Relaxed crystal structures

Na3AlP2 (Ibam), relaxed in r2SCAN+rVV10:
{"group": "Ibam", "cell": {"a": 6.692, "b": 13.187, "c": 5.981}, "sites": [["Na", "8j", 0.3063, 0.1896, 0], ["Na", "4a", 0, 0, 0.25], ["Al", "4b", 0.5, 0, 0.25], ["P", "8j", 0.1984, 0.3979, 0]]}

Na3P (Fm-3m), relaxed in r2SCAN+rVV10:
{"group": "Fm-3m", "cell": {"a": 6.893}, "sites": [["P", "4a", 0, 0, 0], ["Na", "4b", 0.5, 0.5, 0.5], ["Na", "8c", 0.25, 0.25, 0.25]]}

NaAlP8 (P-1), relaxed in r2SCAN+rVV10:
{"group": "P-1", "cell": {"a": 5.092, "b": 5.064, "c": 7.592, "alpha": 88.56, "beta": 97.85, "gamma": 92.07}, "sites": [["Al", "1a", 0, 0, 0], ["Na", "1g", 0, 0.5, 0.5], ["P", "2i", 0.23, 0.2715, 0.2406], ["P", "2i", 0.2676, 0.197, 0.7659], ["P", "2i", 0.3828, 0.6063, 0.0905], ["P", "2i", 0.4107, 0.8889, 0.612]]}

NaAlP8 (C2), relaxed in r2SCAN+rVV10:
{"group": "C2", "cell": {"a": 5.593, "b": 11.687, "c": 6.56, "beta": 116.27}, "sites": [["Al", "2a", 0, 0.955, 0], ["Na", "2b", 0, 0.1096, 0.5], ["P", "4c", 0.2874, 0.9428, 0.4391], ["P", "4c", 0.2866, 0.1243, 0.9612], ["P", "4c", 0.2779, 0.792, 0.9202], ["P", "4c", 0.2862, 0.2778, 0.4393]]}

MgP4 (C2/c), relaxed in r2SCAN+rVV10:
{"group": "C2/c", "cell": {"a": 5.558, "b": 11.799, "c": 6.537, "beta": 114.82}, "sites": [["Mg", "4e", 0, 0.0774, 0.25], ["P", "8f", 0.2127, 0.4088, 0.3008], ["P", "8f", 0.2172, 0.2562, 0.819]]}

Na3Al5P6 (P31m), relaxed in r2SCAN+rVV10:
{"group": "P31m", "cell": {"a": 6.806, "c": 7.103}, "sites": [["Na", "3c", 0.6808, 0, 0], ["Al", "2b", "1/3", "2/3", 0.6589], ["Al", "3c", 0.3138, 0, 0.4087], ["P", "1a", 0, 0, 0.2681], ["P", "2b", "1/3", "2/3", 0.3053], ["P", "3c", 0.3352, 0, 0.7403]]}

AlP (P-3m1), relaxed in r2SCAN+rVV10:
{"group": "P-3m1", "cell": {"a": 3.92, "c": 6.354}, "sites": [["Al", "2d", "1/3", "2/3", 0.6493], ["P", "2d", "1/3", "2/3", 0.2532]]}

Na3Al7P8 (P-3m1), relaxed in r2SCAN+rVV10:
{"group": "P-3m1", "cell": {"a": 7.91, "c": 6.428}, "sites": [["Al", "1a", 0, 0, 0], ["Na", "3e", 0.5, 0, 0], ["Al", "6i", 0.167, 0.334, 0.6237], ["P", "6i", 0.1579, 0.3158, 0.245], ["P", "2d", "1/3", "2/3", 0.7242]]}

Na3Al7P8 (P3m1), relaxed in r2SCAN+rVV10:
{"group": "P3m1", "cell": {"a": 7.782, "c": 7.251}, "sites": [["Na", "3d", 0.495, 0.505, 0], ["Al", "3d", 0.1786, 0.8214, 0.6012], ["Al", "3d", 0.8445, 0.1555, 0.3438], ["Al", "1c", "2/3", "1/3", 0.5984], ["P", "3d", 0.1779, 0.8221, 0.2764], ["P", "3d", 0.834, 0.166, 0.694], ["P", "1b", "1/3", "2/3", 0.7506], ["P", "1c", "2/3", "1/3", 0.2606]]}
